Relaxed structures from a DFT study of HNCO adsorbed on bare Cu(111)

They can include metastable forms and reference structures, such as a clean host or a free molecule. Learned potentials proposed many of the starting structures, and made any amorphous part.

A slab (1 C, 64 Cu, 1 H, 1 N and 1 O atoms), relaxed in r2SCAN+rVV10 with the first 32 atoms held:
68
Lattice="10.07 0 0 -5.035 8.7209 0 0 0 27" pbc="T T F"
Cu 0 1.454 5
Cu 2.518 1.454 5
Cu 5.035 1.454 5
Cu 7.553 1.454 5
Cu -1.259 3.634 5
Cu 1.259 3.634 5
Cu 3.776 3.634 5
Cu 6.294 3.634 5
Cu -2.518 5.814 5
Cu 0 5.814 5
Cu 2.518 5.814 5
Cu 5.035 5.814 5
Cu -3.776 7.994 5
Cu -1.259 7.994 5
Cu 1.259 7.994 5
Cu 3.776 7.994 5
Cu 1.259 0.727 7.056
Cu 3.776 0.727 7.056
Cu 6.294 0.727 7.056
Cu 8.811 0.727 7.056
Cu 0 2.907 7.056
Cu 2.518 2.907 7.056
Cu 5.035 2.907 7.056
Cu 7.553 2.907 7.056
Cu -1.259 5.087 7.056
Cu 1.259 5.087 7.056
Cu 3.776 5.087 7.056
Cu 6.294 5.087 7.056
Cu -2.518 7.267 7.056
Cu 0 7.267 7.056
Cu 2.518 7.267 7.056
Cu 5.035 7.267 7.056
Cu 2.485 0.022 9.091
Cu 4.998 0.021 9.096
Cu 7.513 0.021 9.088
Cu 10.034 0.023 9.09
Cu 1.222 2.202 9.099
Cu 3.741 2.198 9.091
Cu 6.256 2.198 9.09
Cu 8.774 2.201 9.097
Cu -0.036 4.382 9.097
Cu 2.48 4.382 9.093
Cu 4.998 4.397 9.121
Cu 7.518 4.381 9.092
Cu -1.295 6.563 9.092
Cu 1.222 6.564 9.092
Cu 3.752 6.554 9.122
Cu 6.244 6.555 9.121
Cu -0.047 1.484 11.133
Cu 2.472 1.48 11.133
Cu 4.99 1.478 11.128
Cu 7.506 1.479 11.13
Cu 3.719 3.643 11.105
Cu 6.261 3.642 11.105
Cu -1.302 3.659 11.129
Cu 1.21 3.659 11.13
Cu -2.544 5.837 11.114
Cu -0.046 5.841 11.131
Cu 2.453 5.838 11.115
Cu -3.815 8.042 11.105
Cu -1.304 8.021 11.126
Cu 1.212 8.022 11.124
Cu 3.723 8.044 11.104
Cu 4.99 5.842 11.25
N 4.983 5.92 13.413
H 4.918 6.838 13.831
C 5.073 4.907 14.101
O 5.164 3.87 14.606

A slab (1 C, 64 Cu, 1 H, 1 N and 1 O atoms), relaxed in r2SCAN+rVV10 with the first 32 atoms held:
68
Lattice="10.07 0 0 -5.035 8.7209 0 0 0 27" pbc="T T F"
Cu 0 1.454 5
Cu 2.518 1.454 5
Cu 5.035 1.454 5
Cu 7.553 1.454 5
Cu -1.259 3.634 5
Cu 1.259 3.634 5
Cu 3.776 3.634 5
Cu 6.294 3.634 5
Cu -2.518 5.814 5
Cu 0 5.814 5
Cu 2.518 5.814 5
Cu 5.035 5.814 5
Cu -3.776 7.994 5
Cu -1.259 7.994 5
Cu 1.259 7.994 5
Cu 3.776 7.994 5
Cu 1.259 0.727 7.056
Cu 3.776 0.727 7.056
Cu 6.294 0.727 7.056
Cu 8.811 0.727 7.056
Cu 0 2.907 7.056
Cu 2.518 2.907 7.056
Cu 5.035 2.907 7.056
Cu 7.553 2.907 7.056
Cu -1.259 5.087 7.056
Cu 1.259 5.087 7.056
Cu 3.776 5.087 7.056
Cu 6.294 5.087 7.056
Cu -2.518 7.267 7.056
Cu 0 7.267 7.056
Cu 2.518 7.267 7.056
Cu 5.035 7.267 7.056
Cu 2.486 0.013 9.09
Cu 4.999 0.042 9.126
Cu 7.516 0.022 9.101
Cu 10.034 0.013 9.098
Cu 1.223 2.199 9.089
Cu 3.745 2.199 9.109
Cu 6.246 2.205 9.117
Cu 8.769 2.2 9.094
Cu -0.032 4.384 9.088
Cu 2.508 4.364 9.128
Cu 4.999 4.362 9.121
Cu 7.519 4.382 9.086
Cu -1.287 6.556 9.085
Cu 1.228 6.561 9.087
Cu 3.746 6.551 9.101
Cu 6.261 6.551 9.096
Cu 2.413 1.435 11.09
Cu -0.059 1.469 11.13
Cu 7.515 1.476 11.123
Cu -1.271 3.66 11.118
Cu 1.191 3.652 11.118
Cu -0.038 5.841 11.124
Cu 2.466 5.84 11.126
Cu 4.998 5.842 11.125
Cu -2.538 5.863 11.12
Cu -3.834 8.006 11.132
Cu -1.319 7.994 11.117
Cu 1.218 8.005 11.124
Cu 3.727 8.01 11.131
Cu 4.952 1.421 11.206
Cu 3.677 3.648 11.214
Cu 6.348 3.715 11.154
N 4.539 2.649 12.752
C 5.688 3.364 12.976
H 4.079 2.366 13.621
O 6.187 3.693 14.017

A slab (1 C, 64 Cu, 1 H, 1 N and 1 O atoms), relaxed in r2SCAN+rVV10 with the first 32 atoms held:
68
Lattice="10.07 0 0 -5.035 8.7209 0 0 0 27" pbc="T T F"
Cu 0 1.454 5
Cu 2.518 1.454 5
Cu 5.035 1.454 5
Cu 7.553 1.454 5
Cu -1.259 3.634 5
Cu 1.259 3.634 5
Cu 3.776 3.634 5
Cu 6.294 3.634 5
Cu -2.518 5.814 5
Cu 0 5.814 5
Cu 2.518 5.814 5
Cu 5.035 5.814 5
Cu -3.776 7.994 5
Cu -1.259 7.994 5
Cu 1.259 7.994 5
Cu 3.776 7.994 5
Cu 1.259 0.727 7.056
Cu 3.776 0.727 7.056
Cu 6.294 0.727 7.056
Cu 8.811 0.727 7.056
Cu 0 2.907 7.056
Cu 2.518 2.907 7.056
Cu 5.035 2.907 7.056
Cu 7.553 2.907 7.056
Cu -1.259 5.087 7.056
Cu 1.259 5.087 7.056
Cu 3.776 5.087 7.056
Cu 6.294 5.087 7.056
Cu -2.518 7.267 7.056
Cu 0 7.267 7.056
Cu 2.518 7.267 7.056
Cu 5.035 7.267 7.056
Cu 2.478 0.021 9.09
Cu 4.998 0.023 9.09
Cu 7.519 0.022 9.089
Cu 10.033 0.021 9.096
Cu 1.221 2.199 9.091
Cu 3.739 2.201 9.097
Cu 6.257 2.201 9.099
Cu 8.775 2.197 9.09
Cu -0.038 4.397 9.12
Cu 2.482 4.381 9.093
Cu 4.998 4.382 9.097
Cu 7.514 4.382 9.092
Cu -1.283 6.555 9.121
Cu 1.208 6.554 9.121
Cu 3.739 6.562 9.093
Cu 6.256 6.564 9.091
Cu -0.046 1.478 11.128
Cu 2.47 1.48 11.131
Cu 4.988 1.483 11.133
Cu 7.506 1.478 11.132
Cu -1.319 3.642 11.102
Cu 1.223 3.643 11.108
Cu 3.732 3.659 11.129
Cu 6.244 3.659 11.131
Cu -2.584 5.836 11.112
Cu 2.489 5.838 11.116
Cu 4.988 5.841 11.131
Cu -3.823 8.021 11.124
Cu -1.312 8.043 11.107
Cu 1.22 8.042 11.102
Cu 3.731 8.021 11.127
Cu -0.046 5.842 11.25
N -0.072 5.911 13.416
H 0.135 6.803 13.843
C -0.344 4.922 14.09
O -0.615 3.909 14.581

A slab (1 C, 64 Cu, 1 H, 1 N and 1 O atoms), relaxed in r2SCAN+rVV10 with the first 32 atoms held:
68
Lattice="10.07 0 0 -5.035 8.7209 0 0 0 27" pbc="T T F"
Cu 0 1.454 5
Cu 2.518 1.454 5
Cu 5.035 1.454 5
Cu 7.553 1.454 5
Cu -1.259 3.634 5
Cu 1.259 3.634 5
Cu 3.776 3.634 5
Cu 6.294 3.634 5
Cu -2.518 5.814 5
Cu 0 5.814 5
Cu 2.518 5.814 5
Cu 5.035 5.814 5
Cu -3.776 7.994 5
Cu -1.259 7.994 5
Cu 1.259 7.994 5
Cu 3.776 7.994 5
Cu 1.259 0.727 7.056
Cu 3.776 0.727 7.056
Cu 6.294 0.727 7.056
Cu 8.811 0.727 7.056
Cu 0 2.907 7.056
Cu 2.518 2.907 7.056
Cu 5.035 2.907 7.056
Cu 7.553 2.907 7.056
Cu -1.259 5.087 7.056
Cu 1.259 5.087 7.056
Cu 3.776 5.087 7.056
Cu 6.294 5.087 7.056
Cu -2.518 7.267 7.056
Cu 0 7.267 7.056
Cu 2.518 7.267 7.056
Cu 5.035 7.267 7.056
Cu 2.48 0.022 9.092
Cu 5.002 0.022 9.09
Cu 7.516 0.021 9.096
Cu 10.032 0.02 9.092
Cu 1.222 2.201 9.097
Cu 3.74 2.201 9.1
Cu 6.258 2.197 9.09
Cu 8.774 2.2 9.092
Cu -0.036 4.38 9.092
Cu 2.481 4.382 9.097
Cu 4.997 4.381 9.09
Cu 7.515 4.396 9.121
Cu -1.31 6.554 9.121
Cu 1.224 6.564 9.09
Cu 3.738 6.564 9.089
Cu 6.27 6.554 9.122
Cu -0.047 1.479 11.131
Cu 2.47 1.483 11.131
Cu 4.99 1.48 11.133
Cu 7.507 1.479 11.126
Cu -1.293 3.645 11.115
Cu 6.232 3.643 11.102
Cu 1.215 3.658 11.129
Cu 3.727 3.659 11.133
Cu -0.025 5.839 11.107
Cu 2.471 5.841 11.131
Cu 4.966 5.835 11.106
Cu -3.829 8.039 11.114
Cu -1.296 8.04 11.103
Cu 1.215 8.021 11.128
Cu 3.729 8.021 11.124
Cu -2.565 5.838 11.251
N -2.635 5.798 13.414
H 6.702 5.241 13.831
C -1.831 6.421 14.102
O -1.007 7.058 14.607

A slab (1 C, 64 Cu, 1 H, 1 N and 1 O atoms), relaxed in rev-vdW-DF2 with the first 32 atoms held:
68
Lattice="10.204 0 0 -5.102 8.8369 0 0 0 27.3591" pbc="T T F"
Cu 0 1.473 5.066
Cu 2.551 1.473 5.066
Cu 5.102 1.473 5.066
Cu 7.653 1.473 5.066
Cu -1.276 3.682 5.066
Cu 1.276 3.682 5.066
Cu 3.826 3.682 5.066
Cu 6.378 3.682 5.066
Cu -2.551 5.891 5.066
Cu 0 5.891 5.066
Cu 2.551 5.891 5.066
Cu 5.102 5.891 5.066
Cu -3.826 8.1 5.066
Cu -1.276 8.1 5.066
Cu 1.276 8.1 5.066
Cu 3.826 8.1 5.066
Cu 1.276 0.737 7.15
Cu 3.826 0.737 7.15
Cu 6.378 0.737 7.15
Cu 8.928 0.737 7.15
Cu 0 2.946 7.15
Cu 2.551 2.946 7.15
Cu 5.102 2.946 7.15
Cu 7.653 2.946 7.15
Cu -1.276 5.155 7.15
Cu 1.276 5.155 7.15
Cu 3.826 5.155 7.15
Cu 6.378 5.155 7.15
Cu -2.551 7.364 7.15
Cu 0 7.364 7.15
Cu 2.552 7.364 7.15
Cu 5.102 7.364 7.15
Cu 2.523 0.009 9.206
Cu 5.068 0.042 9.247
Cu 7.619 0.02 9.219
Cu 10.17 0.011 9.216
Cu 1.241 2.226 9.205
Cu 3.799 2.226 9.228
Cu 6.333 2.233 9.238
Cu 8.89 2.227 9.211
Cu -0.027 4.441 9.205
Cu 2.547 4.418 9.249
Cu 5.071 4.417 9.242
Cu 7.623 4.438 9.204
Cu -1.299 6.641 9.202
Cu 1.248 6.646 9.205
Cu 3.799 6.636 9.218
Cu 6.348 6.636 9.214
Cu 2.445 1.447 11.228
Cu -0.055 1.484 11.279
Cu 7.621 1.491 11.267
Cu -1.277 3.706 11.263
Cu 1.215 3.696 11.267
Cu 6.447 3.765 11.304
Cu -2.563 5.941 11.265
Cu -0.031 5.915 11.272
Cu 2.506 5.913 11.275
Cu 5.071 5.917 11.268
Cu -3.881 8.107 11.28
Cu -1.33 8.098 11.265
Cu 1.241 8.108 11.272
Cu 3.781 8.113 11.28
Cu 5.019 1.435 11.352
Cu 3.732 3.691 11.366
N 4.62 2.686 12.906
C 5.78 3.384 13.139
H 4.15 2.393 13.778
O 6.294 3.696 14.186

A slab (1 C, 64 Cu, 1 H, 1 N and 1 O atoms), relaxed in vdW-DF2 with the first 32 atoms held:
68
Lattice="10.6168 0 0 -5.3084 9.1944 0 0 0 28.4661" pbc="T T F"
Cu 0 1.533 5.271
Cu 2.655 1.533 5.271
Cu 5.308 1.533 5.271
Cu 7.963 1.533 5.271
Cu -1.327 3.831 5.271
Cu 1.327 3.831 5.271
Cu 3.981 3.831 5.271
Cu 6.636 3.831 5.271
Cu -2.655 6.13 5.271
Cu 0 6.13 5.271
Cu 2.655 6.13 5.271
Cu 5.308 6.13 5.271
Cu -3.981 8.428 5.271
Cu -1.327 8.428 5.271
Cu 1.327 8.428 5.271
Cu 3.981 8.428 5.271
Cu 1.327 0.766 7.439
Cu 3.981 0.766 7.439
Cu 6.636 0.766 7.439
Cu 9.289 0.766 7.439
Cu 0 3.065 7.439
Cu 2.655 3.065 7.439
Cu 5.308 3.065 7.439
Cu 7.963 3.065 7.439
Cu -1.327 5.363 7.439
Cu 1.327 5.363 7.439
Cu 3.981 5.363 7.439
Cu 6.636 5.363 7.439
Cu -2.655 7.662 7.439
Cu 0 7.662 7.439
Cu 2.655 7.662 7.439
Cu 5.308 7.662 7.439
Cu 2.636 0.001 9.569
Cu 5.282 0.048 9.63
Cu 7.935 0.015 9.584
Cu 10.589 0.006 9.584
Cu 1.298 2.313 9.568
Cu 3.964 2.312 9.613
Cu 6.594 2.326 9.631
Cu 9.257 2.314 9.576
Cu -0.016 4.619 9.566
Cu 2.67 4.587 9.63
Cu 5.292 4.582 9.634
Cu 7.938 4.61 9.58
Cu -1.337 6.905 9.564
Cu 1.31 6.91 9.567
Cu 3.962 6.9 9.584
Cu 6.616 6.898 9.581
Cu -0.053 1.532 11.745
Cu 2.521 1.475 11.67
Cu 7.955 1.533 11.711
Cu -1.283 3.847 11.716
Cu 1.272 3.837 11.727
Cu -0.011 6.149 11.734
Cu 2.618 6.149 11.735
Cu -2.636 6.2 11.716
Cu 5.287 6.162 11.714
Cu -4.035 8.422 11.744
Cu -1.374 8.413 11.725
Cu 1.31 8.424 11.731
Cu 3.944 8.432 11.744
Cu 5.217 1.44 11.834
Cu 3.845 3.844 11.849
Cu 6.794 3.954 11.809
N 4.865 2.815 13.373
C 6.032 3.512 13.64
H 4.398 2.524 14.242
O 6.512 3.801 14.714

The free adsorbate (1 C, 1 H, 1 N and 1 O atoms), relaxed in rev-vdW-DF2:
4
pbc="F F F"
N -0.633 0.344 -0.281
C 0.483 0.028 0.093
O 1.605 -0.128 0.4
H -1.455 -0.244 -0.211

The free adsorbate (1 C, 1 H, 1 N and 1 O atoms), relaxed in vdW-DF2:
4
pbc="F F F"
N -0.635 0.343 -0.281
C 0.482 0.026 0.093
O 1.606 -0.127 0.4
H -1.453 -0.242 -0.212
